Relaxed structures: P-62m Pd2Si(10-10) on Cmcm BaPd(010)

5 cells of Pd2Si(10-10) on 6 of BaPd(010), with [1-21-6] along [20-1]; the film is strained by +4.4% and +3.2% in the plane and −4.7% along its normal. The learned potential PET-MAD placed the film on the substrate, for up to three pairs of terminations. DFT then relaxed up to 6 Å on each side of the interface, with the rest of the substrate held and the rest of the film rigid, and the same atoms of each slab alone.

The strained slab of P-62m Pd2Si(10-10) alone (90 Pd and 45 Si atoms), relaxed in r2SCAN+rVV10:
135
Lattice="8.7894 4.611 0 -8.7894 9.2219 0 0 0 28" pbc="T T F"
Pd 1.903 11.464 6.735
Pd -2.033 12.526 6.721
Pd 3.678 4.138 6.78
Pd -0.27 5.265 6.899
Pd -3.231 6.021 6.911
Si 1.072 7.226 7.12
Si -3.317 8.367 7.138
Si 7.51 5.465 7.184
Si 3.706 6.459 7.169
Si -6.145 9.021 7.17
Pd 3.024 8.872 7.312
Pd -4.239 10.648 7.273
Pd -2.349 3.413 7.637
Pd 1.27 2.825 7.745
Pd -1.216 7.508 8.015
Pd -0.507 10.473 7.976
Pd 0.404 13.322 8.241
Pd 5.563 5.018 8.536
Pd 1.967 5.502 8.678
Pd -4.979 7.359 8.719
Si -2.392 11.686 8.826
Si 3.354 3.218 8.874
Si -0.363 4.161 8.901
Si -3.815 5.023 8.883
Si 1.684 10.597 8.869
Pd -0.843 1.804 9.291
Pd 4.243 7.359 9.301
Pd 1.056 8.303 9.261
Pd -2.781 9.306 9.275
Pd -6.121 10.104 9.277
Si -1.09 8.001 10.529
Si 0.64 0.488 10.631
Pd 7.218 3.856 10.608
Pd 0.025 5.779 10.635
Pd -3.182 6.611 10.645
Pd -2.206 3.943 10.694
Pd 3.72 4.778 10.696
Si 5.914 6.066 10.68
Si 2.346 6.881 10.726
Pd -6.933 7.585 10.659
Si -4.647 8.746 10.723
Pd -3.964 11.383 10.743
Pd 1.319 3.111 10.774
Pd 3.126 9.589 10.759
Pd -0.425 10.434 10.843
Pd -0.896 1.813 12.085
Pd 4.377 7.347 12.085
Pd 0.861 8.269 12.085
Pd -2.654 9.191 12.085
Pd -6.17 10.113 12.085
Si 3.24 3.226 12.415
Si -0.276 4.148 12.415
Si -3.791 5.07 12.415
Si 1.482 10.604 12.415
Si -2.034 11.526 12.415
Pd 5.582 4.852 12.821
Pd 2.066 5.774 12.821
Pd -1.45 6.696 12.821
Pd -4.966 7.618 12.821
Pd 0.308 13.151 12.821
Pd 1.186 2.546 13.854
Pd -2.329 3.468 13.854
Pd 2.944 9.001 13.854
Pd -0.572 9.923 13.854
Pd -4.087 10.845 13.854
Si 7.634 5.53 14.262
Si 4.119 6.452 14.262
Si 0.603 7.375 14.262
Si -2.913 8.297 14.262
Si -6.429 9.219 14.262
Pd 3.499 4.119 14.592
Pd -0.017 5.042 14.592
Pd -3.533 5.964 14.592
Pd 1.741 11.497 14.592
Pd -1.775 12.419 14.592
Pd 2.808 1.565 16.006
Pd -0.708 2.487 16.006
Si 5.027 2.803 16.005
Si 1.511 3.725 16.005
Si -2.005 4.647 16.005
Pd 5.718 5.35 16.006
Pd 2.202 6.272 16.006
Pd -1.314 7.195 16.006
Pd 4.566 8.021 16.006
Pd -4.829 8.117 16.006
Pd 1.05 8.943 16.006
Pd -8.345 9.039 16.006
Pd -2.466 9.865 16.006
Si 3.269 10.181 16.005
Si -0.247 11.103 16.005
Pd 3.491 4.093 17.433
Pd -0.024 5.015 17.433
Pd -3.54 5.937 17.433
Pd 1.734 11.47 17.433
Pd -1.782 12.393 17.433
Si 7.647 5.571 17.75
Si 4.132 6.493 17.75
Si 0.616 7.415 17.75
Si -2.9 8.337 17.75
Si -6.416 9.259 17.75
Pd 1.163 2.452 18.105
Pd -2.353 3.374 18.105
Pd 2.921 8.908 18.105
Pd -0.595 9.83 18.105
Pd -4.111 10.752 18.105
Pd 5.617 4.987 19.057
Pd 2.102 5.91 19.057
Pd -1.414 6.832 19.057
Pd -4.93 7.754 19.057
Pd 0.344 13.287 19.057
Si 3.249 3.278 19.614
Si -0.267 4.2 19.614
Si -3.783 5.122 19.614
Si 1.491 10.655 19.614
Si -2.025 11.577 19.614
Pd -0.887 1.86 20.014
Pd 4.387 7.393 20.014
Pd 0.871 8.316 20.014
Pd -2.644 9.238 20.014
Pd -6.16 10.16 20.014
Pd 1.35 3.194 21.014
Pd -2.166 4.116 21.014
Pd 3.107 9.649 21.014
Pd -0.408 10.572 21.014
Pd -3.924 11.494 21.014
Si 0.631 0.51 21.269
Pd 7.244 4.029 21.251
Pd 3.728 4.951 21.251
Pd 0.212 5.873 21.251
Si 5.905 6.043 21.269
Pd -3.304 6.795 21.251
Si 2.389 6.965 21.269
Pd -6.819 7.717 21.251
Si -1.127 7.887 21.269
Si -4.643 8.809 21.269

The interface (24 Ba, 114 Pd and 45 Si atoms), relaxed in r2SCAN+rVV10:
183
Lattice="8.7894 4.611 0 -8.7894 9.2219 0 0 0 40.32" pbc="T T F"
Ba 2.198 1.16 7.374
Ba -2.197 5.771 7.374
Ba 2.198 5.771 7.374
Ba 6.592 5.771 7.374
Ba -2.197 10.382 7.374
Ba 2.198 10.382 7.374
Pd -0.003 3.467 8.354
Pd 4.391 3.467 8.354
Pd -4.398 8.078 8.354
Pd -0.003 8.078 8.354
Pd 4.391 8.078 8.354
Pd -0.003 12.689 8.354
Pd 0.003 1.16 9.855
Pd -4.391 5.771 9.855
Pd 0.003 5.771 9.855
Pd 4.398 5.771 9.855
Pd -4.392 10.382 9.855
Pd 0.003 10.382 9.855
Ba -2.2 3.462 10.693
Ba 2.195 3.462 10.693
Ba 6.59 3.462 10.693
Ba -6.594 8.073 10.693
Ba -2.2 8.073 10.693
Ba 2.195 8.073 10.693
Ba -4.744 10.346 12.997
Ba 0.322 10.329 13.001
Ba -0.091 1.154 13.233
Ba -4.262 5.807 13.429
Ba 4.193 5.859 13.367
Ba 0.062 5.727 13.493
Pd 6.314 3.899 14.037
Pd -2.238 3.353 14.104
Pd 1.992 3.427 14.085
Pd -1.992 7.818 14.19
Pd -6.57 8.033 14.194
Pd 2.304 8.23 14.194
Pd -2.227 10.473 14.326
Ba -0.327 12.421 16.051
Ba 4.063 3.06 16.238
Pd -6.882 10.002 16.153
Pd 6.167 5.543 16.349
Pd -1.834 5.885 16.34
Ba -4.103 8.56 16.343
Pd 2.562 10.744 16.262
Pd 2.119 5.485 16.426
Ba -0.249 3.058 16.5
Ba 0.248 8.467 16.477
Ba 4.553 8.187 16.561
Pd -6.747 8.266 18.428
Pd 4.188 5.432 18.503
Pd 0.413 6.171 18.489
Pd 7.561 4.624 18.626
Si -5.483 6.157 18.579
Pd -3.124 7.047 18.587
Si 1.969 4.336 18.657
Si -1.766 5.092 18.685
Pd 1.375 1.903 18.88
Pd -2.348 2.73 19.006
Si 5.527 3.395 18.983
Pd 2.784 8.397 19.03
Si -0.022 11.647 19.032
Pd -0.802 9.381 19.119
Pd -3.981 10.289 19.068
Si -0.705 1.612 20.422
Pd 3.433 3.208 20.437
Pd -0.07 4.032 20.38
Pd -3.702 4.962 20.447
Si 4.439 7.12 20.412
Si 0.851 7.949 20.372
Si -2.689 8.763 20.427
Si -6.058 9.854 20.366
Pd 2.291 5.9 20.533
Pd -4.918 7.707 20.507
Pd 1.581 10.512 20.5
Pd -1.26 6.737 20.561
Pd 5.783 5.012 20.742
Pd -8.269 8.68 20.694
Pd -1.89 11.518 20.714
Pd 1.245 1.995 21.817
Pd -2.327 2.917 21.835
Pd 2.902 8.427 21.848
Pd -0.609 9.29 21.877
Pd -4.117 10.236 21.858
Si 1.779 4.306 22.209
Si -1.738 5.182 22.23
Si -5.231 6.103 22.228
Si 5.23 3.325 22.277
Si 0.065 11.591 22.277
Pd 4.168 6.105 22.741
Pd 0.667 6.932 22.675
Pd -2.906 7.816 22.651
Pd -6.365 8.838 22.737
Pd 7.734 5.221 22.763
Pd 3.269 2.72 23.645
Pd -0.247 3.642 23.645
Pd -3.763 4.565 23.645
Pd 1.511 10.098 23.645
Pd -2.005 11.02 23.645
Si 0.927 1.094 24.053
Si 6.201 6.627 24.053
Si 2.685 7.549 24.053
Si -0.831 8.471 24.053
Si -4.347 9.393 24.053
Pd 5.581 4.294 24.383
Pd 2.065 5.216 24.383
Pd -1.451 6.138 24.383
Pd -4.966 7.06 24.383
Pd 0.307 12.594 24.383
Pd 1.374 2.662 25.797
Pd -2.142 3.584 25.797
Si 3.593 3.9 25.796
Si 0.077 4.822 25.796
Pd 7.8 5.525 25.797
Si -3.439 5.744 25.796
Pd 4.284 6.447 25.797
Pd 0.768 7.369 25.797
Pd -2.747 8.291 25.797
Pd 3.132 9.117 25.797
Pd -6.263 9.213 25.797
Pd -0.384 10.039 25.797
Pd -3.899 10.961 25.797
Si 1.835 11.277 25.796
Si -1.681 12.2 25.796
Pd 5.58 4.293 27.211
Pd 2.065 5.216 27.211
Pd -1.451 6.138 27.211
Pd -4.967 7.06 27.211
Pd 0.307 12.593 27.211
Si 0.927 1.095 27.54
Si 6.201 6.628 27.54
Si 2.685 7.55 27.54
Si -0.83 8.473 27.54
Si -4.346 9.395 27.54
Pd 3.269 2.72 27.947
Pd -0.247 3.643 27.947
Pd -3.763 4.565 27.947
Pd 1.511 10.098 27.947
Pd -2.005 11.02 27.947
Pd 7.685 5.104 28.89
Pd 4.169 6.026 28.89
Pd 0.653 6.948 28.89
Pd -2.862 7.87 28.89
Pd -6.378 8.792 28.89
Si 5.302 3.34 29.35
Si 1.786 4.263 29.35
Si -1.729 5.185 29.35
Si -5.245 6.107 29.35
Si 0.029 11.64 29.35
Pd 1.176 1.96 29.719
Pd -2.34 2.882 29.719
Pd 2.934 8.415 29.719
Pd -0.582 9.338 29.719
Pd -4.098 10.26 29.719
Pd 5.772 4.995 30.962
Pd 2.256 5.917 30.962
Pd -1.26 6.84 30.962
Pd -4.776 7.762 30.962
Pd 0.498 13.295 30.962
Pd 3.371 3.122 31.1
Pd -0.145 4.045 31.1
Pd -3.661 4.967 31.1
Pd 1.613 10.5 31.1
Pd -1.903 11.422 31.1
Si -0.822 1.542 31.204
Si 4.452 7.075 31.204
Si 0.936 7.997 31.204
Si -2.58 8.919 31.204
Si -6.095 9.841 31.204
Pd 1.161 1.911 32.551
Pd -2.355 2.833 32.551
Pd 2.919 8.366 32.551
Pd -0.597 9.289 32.551
Pd -4.113 10.211 32.551
Si 5.32 3.338 32.73
Si 1.805 4.261 32.73
Si -1.711 5.183 32.73
Si -5.227 6.105 32.73
Si 0.047 11.638 32.73
Pd 7.479 4.377 32.983
Pd 3.963 5.3 32.983
Pd 0.447 6.222 32.983
Pd -3.068 7.144 32.983
Pd -6.584 8.066 32.983

The strained slab of P-62m Pd2Si(10-10) alone (90 Pd and 45 Si atoms), relaxed in r2SCAN+rVV10:
135
Lattice="8.7894 4.611 0 -8.7894 9.2219 0 0 0 28" pbc="T T F"
Pd 7.453 4.366 6.804
Pd 3.938 5.289 6.804
Pd 0.422 6.21 6.804
Pd -3.093 7.133 6.804
Pd -6.609 8.055 6.804
Si 5.29 3.321 7.065
Si 1.775 4.243 7.065
Si -1.742 5.165 7.065
Si -5.256 6.087 7.065
Si 0.015 11.621 7.065
Pd 1.137 1.914 7.239
Pd -2.381 2.837 7.239
Pd 2.895 8.37 7.239
Pd -0.623 9.292 7.239
Pd -4.138 10.214 7.239
Si -0.853 1.51 8.571
Si 4.42 7.043 8.572
Si 0.905 7.965 8.571
Si -2.611 8.887 8.572
Si -6.127 9.809 8.572
Pd 3.343 3.118 8.693
Pd -0.173 4.04 8.691
Pd -3.689 4.962 8.694
Pd 1.585 10.495 8.691
Pd -1.931 11.418 8.693
Pd 5.736 4.949 8.839
Pd 2.22 5.872 8.839
Pd -1.295 6.794 8.839
Pd -4.811 7.716 8.839
Pd 0.463 13.25 8.839
Pd 1.143 1.942 10.057
Pd -2.372 2.864 10.057
Pd 2.901 8.398 10.057
Pd -0.614 9.32 10.056
Pd -4.131 10.242 10.057
Si 5.263 3.308 10.454
Si 1.747 4.231 10.454
Si -1.768 5.153 10.454
Si -5.285 6.075 10.454
Si -0.01 11.608 10.454
Pd 7.665 5.126 10.918
Pd 4.149 6.049 10.918
Pd 0.633 6.97 10.918
Pd -2.882 7.893 10.919
Pd -6.399 8.815 10.918
Pd 3.239 2.702 11.85
Pd -0.277 3.624 11.85
Pd -3.793 4.546 11.85
Pd 1.481 10.079 11.85
Pd -2.035 11.002 11.85
Si 0.897 1.075 12.258
Si 6.171 6.608 12.258
Si 2.655 7.531 12.258
Si -0.861 8.453 12.258
Si -4.376 9.375 12.258
Pd 5.551 4.275 12.588
Pd 2.035 5.197 12.588
Pd -1.48 6.12 12.588
Pd -4.996 7.042 12.588
Pd 0.278 12.575 12.588
Pd 1.345 2.643 14.002
Pd -2.171 3.566 14.002
Si 3.563 3.881 14.001
Si 0.047 4.803 14.001
Pd 7.77 5.506 14.002
Si -3.468 5.726 14.001
Pd 4.255 6.428 14.002
Pd 0.739 7.351 14.002
Pd -2.777 8.273 14.002
Pd 3.102 9.099 14.002
Pd -6.293 9.195 14.002
Pd -0.413 10.021 14.002
Pd -3.929 10.943 14.002
Si 1.805 11.259 14.001
Si -1.71 12.181 14.001
Pd 5.551 4.275 15.415
Pd 2.035 5.197 15.415
Pd -1.481 6.119 15.415
Pd -4.997 7.042 15.415
Pd 0.277 12.575 15.415
Si 0.898 1.077 15.745
Si 6.171 6.61 15.745
Si 2.656 7.532 15.745
Si -0.86 8.454 15.745
Si -4.376 9.376 15.745
Pd 3.239 2.702 16.151
Pd -0.276 3.624 16.151
Pd -3.792 4.546 16.151
Pd 1.481 10.08 16.151
Pd -2.034 11.002 16.151
Pd 7.655 5.085 17.094
Pd 4.14 6.008 17.094
Pd 0.624 6.93 17.094
Pd -2.892 7.852 17.094
Pd -6.408 8.774 17.094
Si 5.273 3.322 17.554
Si 1.757 4.244 17.554
Si -1.759 5.166 17.554
Si -5.275 6.088 17.554
Si -0.001 11.622 17.554
Pd 1.146 1.942 17.923
Pd -2.37 2.864 17.923
Pd 2.904 8.397 17.923
Pd -0.612 9.319 17.923
Pd -4.128 10.241 17.923
Pd 5.742 4.977 19.167
Pd 2.226 5.899 19.167
Pd -1.29 6.821 19.167
Pd -4.805 7.743 19.167
Pd 0.468 13.277 19.167
Pd 3.341 3.104 19.304
Pd -0.175 4.026 19.304
Pd -3.69 4.948 19.304
Pd 1.583 10.482 19.304
Pd -1.932 11.404 19.304
Si -0.852 1.523 19.409
Si 4.422 7.056 19.409
Si 0.906 7.979 19.409
Si -2.609 8.901 19.409
Si -6.125 9.823 19.409
Pd 1.131 1.893 20.756
Pd -2.384 2.815 20.756
Pd 2.889 8.348 20.756
Pd -0.627 9.27 20.756
Pd -4.142 10.192 20.756
Si 5.291 3.32 20.935
Si 1.775 4.242 20.935
Si -1.741 5.165 20.935
Si -5.257 6.087 20.935
Si 0.017 11.62 20.935
Pd 7.449 4.359 21.187
Pd 3.933 5.281 21.187
Pd 0.418 6.203 21.187
Pd -3.098 7.125 21.187
Pd -6.614 8.048 21.187

The interface (24 Ba, 114 Pd and 45 Si atoms), relaxed in r2SCAN+rVV10:
183
Lattice="8.7894 4.611 0 -8.7894 9.2219 0 0 0 40.32" pbc="T T F"
Ba 2.198 1.16 7.202
Ba -2.197 5.771 7.202
Ba 2.198 5.771 7.202
Ba 6.592 5.771 7.202
Ba -2.197 10.382 7.202
Ba 2.198 10.382 7.202
Pd -0.003 3.467 8.182
Pd 4.391 3.467 8.182
Pd -4.398 8.078 8.182
Pd -0.003 8.078 8.182
Pd 4.391 8.078 8.182
Pd -0.003 12.689 8.182
Pd 0.003 1.16 9.682
Pd -4.391 5.771 9.682
Pd 0.003 5.771 9.682
Pd 4.398 5.771 9.682
Pd -4.392 10.382 9.682
Pd 0.003 10.382 9.682
Ba -2.2 3.462 10.521
Ba 2.195 3.462 10.521
Ba 6.59 3.462 10.521
Ba -6.594 8.073 10.521
Ba -2.2 8.073 10.521
Ba 2.195 8.073 10.521
Ba 4.356 5.831 12.761
Ba 0.215 1.063 12.909
Ba -0.225 5.822 12.923
Ba -4.287 10.284 13.153
Ba -4.505 5.878 13.286
Ba 0.069 10.393 13.355
Pd 2.257 3.1 13.903
Pd -2.305 3.746 13.9
Pd -2.205 8.076 14.028
Pd 2.129 8.314 14.049
Pd -2.065 12.367 14.013
Pd -6.543 8.156 14.254
Pd 2.094 5.684 14.642
Pd 6.649 5.776 14.593
Ba 4.49 3.745 15.984
Ba -0.016 3.312 16.063
Pd -2.505 5.533 16.069
Pd 2.452 1.328 16.152
Ba 4.307 7.704 16.23
Pd -1.93 10.511 16.207
Pd 2.093 10.513 16.254
Ba -0.145 7.666 16.373
Ba -4.259 8.229 16.444
Ba 0.029 13.137 16.458
Si -3.161 5.651 18.38
Pd 0.246 10.013 18.521
Si -1.759 11.232 18.465
Si 2.162 11.447 18.531
Pd -1.748 3.748 18.648
Pd 3.328 9.308 18.617
Pd -4.109 11.088 18.582
Pd 1.882 2.822 18.715
Pd -6.159 9.253 18.749
Si 0.484 4.964 18.799
Pd -0.513 1.308 18.861
Si 3.982 4.141 18.99
Pd 4.712 6.474 18.983
Pd 1.231 7.392 18.986
Pd -2.332 8.891 19.092
Pd 6.234 4.137 19.56
Pd -1.262 6.28 19.818
Pd -4.534 7.116 19.762
Pd 0.41 12.593 19.823
Pd 2.409 5.312 20.17
Si 1.228 1.067 20.348
Si 6.618 6.639 20.348
Si -0.352 8.512 20.349
Si -4.273 9.447 20.346
Si 3.162 7.666 20.358
Pd -3.501 4.654 20.716
Pd 0.071 3.879 20.902
Pd 1.904 10.389 20.892
Pd -1.668 11.142 20.91
Pd 3.715 2.996 21.06
Pd 7.912 5.014 21.781
Pd 4.581 5.899 21.805
Pd 0.82 6.846 21.84
Pd -2.613 7.745 21.811
Pd -6.141 8.649 21.753
Si 5.784 3.51 22.13
Si -1.492 5.369 22.128
Si -4.82 6.238 22.132
Si 0.362 11.78 22.161
Si 2.066 4.333 22.302
Pd 1.467 1.961 22.498
Pd -2.034 2.968 22.507
Pd 3.248 8.465 22.526
Pd -0.268 9.394 22.518
Pd -3.796 10.267 22.498
Si -0.5 1.637 23.939
Pd 3.707 3.262 23.939
Pd 0.192 4.184 23.939
Pd 6.071 5.01 23.939
Pd -3.324 5.106 23.939
Pd 2.555 5.932 23.939
Pd -0.961 6.854 23.939
Si 4.774 7.17 23.939
Pd -4.476 7.776 23.939
Si 1.258 8.092 23.939
Pd -7.992 8.698 23.939
Si -2.258 9.014 23.939
Si -5.773 9.937 23.939
Pd 1.95 10.639 23.939
Pd -1.566 11.561 23.939
Pd 1.488 2.03 25.353
Pd -2.028 2.953 25.353
Pd 3.246 8.486 25.353
Pd -0.27 9.408 25.353
Pd -3.786 10.33 25.353
Si 5.624 3.443 25.683
Si 2.108 4.365 25.683
Si -1.407 5.287 25.683
Si -4.923 6.21 25.683
Si 0.351 11.743 25.683
Pd 7.966 5.069 26.089
Pd 4.45 5.991 26.089
Pd 0.934 6.913 26.089
Pd -2.582 7.835 26.089
Pd -6.097 8.757 26.089
Pd 3.571 2.763 27.122
Pd 0.055 3.685 27.122
Pd -3.461 4.607 27.122
Pd 1.813 10.14 27.122
Pd -1.703 11.062 27.122
Si 1.229 1.136 27.531
Si 6.503 6.669 27.531
Si 2.987 7.591 27.531
Si -0.529 8.514 27.531
Si -4.045 9.436 27.531
Pd 5.883 4.336 27.861
Pd 2.367 5.258 27.861
Pd -1.149 6.181 27.861
Pd -4.664 7.103 27.861
Pd 0.609 12.636 27.861
Pd -0.676 1.001 29.209
Si 3.895 3.941 29.248
Si 0.38 4.863 29.248
Si -3.136 5.785 29.248
Pd 4.598 6.534 29.209
Pd 1.082 7.456 29.209
Pd -2.434 8.379 29.209
Pd -5.949 9.301 29.209
Si 2.138 11.318 29.248
Si -1.378 12.24 29.248
Pd 1.672 2.703 29.308
Pd -1.843 3.625 29.308
Pd 3.43 9.159 29.308
Pd -0.086 10.081 29.308
Pd -3.601 11.003 29.308
Pd 5.899 4.386 30.621
Pd 2.384 5.308 30.621
Pd -1.132 6.23 30.621
Pd -4.648 7.152 30.621
Pd 0.626 12.686 30.621
Si 1.234 1.177 31.099
Si 6.508 6.71 31.099
Si 2.992 7.632 31.099
Si -0.524 8.554 31.099
Si -4.039 9.477 31.099
Pd 3.601 2.886 31.467
Pd 0.085 3.809 31.467
Pd -3.431 4.731 31.467
Pd 1.843 10.264 31.467
Pd -1.673 11.186 31.467
Pd 7.987 5.13 32.33
Pd 4.471 6.052 32.33
Pd 0.956 6.974 32.33
Pd -2.56 7.896 32.33
Pd -6.076 8.819 32.33
Si 5.62 3.486 32.774
Si 2.104 4.408 32.774
Si -1.411 5.33 32.774
Si -4.927 6.252 32.774
Si 0.346 11.786 32.774
Pd 1.515 2.126 33.164
Pd -2.001 3.048 33.164
Pd 3.273 8.582 33.164
Pd -0.243 9.504 33.164
Pd -3.759 10.426 33.164

The strained slab of P-62m Pd2Si(10-10) alone (90 Pd and 45 Si atoms), relaxed in r2SCAN+rVV10:
135
Lattice="8.7894 4.611 0 -8.7894 9.2219 0 0 0 28" pbc="T T F"
Pd 3.03 9.287 6.701
Pd 1.49 2.802 6.833
Pd -1.46 3.526 6.774
Si 3.741 3.539 6.787
Pd -3.49 11.019 6.833
Si -3.395 4.892 6.877
Si 0.416 5.002 6.907
Pd 0.016 10.179 6.902
Si 2.182 11.489 6.878
Si -1.385 12.216 6.892
Pd -0.709 0.849 6.952
Pd 0.946 7.381 6.993
Pd -2.363 8.513 6.982
Pd -5.923 9.305 7.122
Pd 4.719 7.076 7.257
Pd 5.7 4.353 7.937
Pd -1.403 6.089 7.935
Pd -4.497 6.94 7.903
Pd 2.535 5.24 7.96
Pd 0.601 12.63 8.14
Si 1.149 1.12 8.448
Si -0.587 8.441 8.441
Si 6.649 6.563 8.47
Si 2.785 7.644 8.455
Si -3.975 9.309 8.471
Pd 3.573 2.846 9.054
Pd 0.18 3.974 9.127
Pd 1.902 10.359 9.096
Pd -1.681 11.317 9.12
Pd -3.441 4.769 9.234
Pd 0.872 6.8 9.92
Pd -6.039 8.643 9.941
Pd 7.89 4.986 9.952
Pd 4.46 5.937 9.954
Pd -2.602 7.751 9.952
Si 5.574 3.534 10.308
Si 2.218 4.419 10.321
Si -1.374 5.355 10.33
Si -4.917 6.302 10.322
Si 0.36 11.744 10.392
Pd 1.461 1.966 10.626
Pd -1.992 2.915 10.629
Pd 3.192 8.433 10.636
Pd -0.278 9.35 10.612
Pd -3.788 10.289 10.632
Si -0.491 1.647 12.088
Pd 3.716 3.272 12.089
Pd 0.2 4.195 12.089
Pd 6.08 5.021 12.089
Pd -3.316 5.117 12.089
Pd 2.564 5.943 12.089
Pd -0.952 6.865 12.089
Si 4.782 7.181 12.088
Pd -4.468 7.787 12.089
Si 1.267 8.103 12.088
Pd -7.984 8.709 12.089
Si -2.249 9.025 12.088
Si -5.765 9.947 12.088
Pd 1.958 10.65 12.089
Pd -1.558 11.572 12.089
Pd 1.496 2.041 13.502
Pd -2.019 2.963 13.502
Pd 3.254 8.497 13.502
Pd -0.262 9.419 13.502
Pd -3.777 10.341 13.502
Si 5.633 3.454 13.832
Si 2.117 4.376 13.832
Si -1.399 5.298 13.832
Si -4.915 6.22 13.832
Si 0.359 11.753 13.832
Pd 7.974 5.079 14.238
Pd 4.458 6.002 14.238
Pd 0.943 6.924 14.238
Pd -2.573 7.846 14.238
Pd -6.089 8.768 14.238
Pd 3.579 2.773 15.271
Pd 0.063 3.696 15.271
Pd -3.453 4.618 15.271
Pd 1.821 10.151 15.271
Pd -1.695 11.073 15.271
Si 1.238 1.147 15.68
Si 6.511 6.68 15.68
Si 2.995 7.602 15.68
Si -0.52 8.524 15.68
Si -4.036 9.447 15.68
Pd 5.892 4.347 16.01
Pd 2.376 5.269 16.01
Pd -1.14 6.191 16.01
Pd -4.656 7.114 16.01
Pd 0.618 12.647 16.01
Pd -0.667 1.012 17.358
Si 3.904 3.952 17.398
Si 0.388 4.874 17.398
Si -3.128 5.796 17.398
Pd 4.606 6.545 17.358
Pd 1.091 7.467 17.358
Pd -2.425 8.389 17.358
Pd -5.941 9.312 17.358
Si 2.146 11.329 17.398
Si -1.37 12.251 17.398
Pd 1.681 2.714 17.457
Pd -1.835 3.636 17.457
Pd 3.439 9.169 17.457
Pd -0.077 10.091 17.457
Pd -3.593 11.014 17.457
Pd 5.908 4.397 18.77
Pd 2.392 5.319 18.77
Pd -1.124 6.241 18.77
Pd -4.639 7.163 18.77
Pd 0.634 12.696 18.77
Si 1.243 1.188 19.248
Si 6.516 6.721 19.248
Si 3.001 7.643 19.248
Si -0.515 8.565 19.248
Si -4.031 9.487 19.248
Pd 3.609 2.897 19.616
Pd 0.093 3.819 19.616
Pd -3.422 4.742 19.616
Pd 1.851 10.275 19.616
Pd -1.664 11.197 19.616
Pd 7.996 5.141 20.479
Pd 4.48 6.063 20.479
Pd 0.964 6.985 20.479
Pd -2.552 7.907 20.479
Pd -6.067 8.829 20.479
Si 5.629 3.497 20.923
Si 2.113 4.419 20.923
Si -1.403 5.341 20.923
Si -4.919 6.263 20.923
Si 0.355 11.796 20.923
Pd 1.524 2.137 21.313
Pd -1.992 3.059 21.313
Pd 3.281 8.592 21.313
Pd -0.234 9.515 21.313
Pd -3.75 10.437 21.313
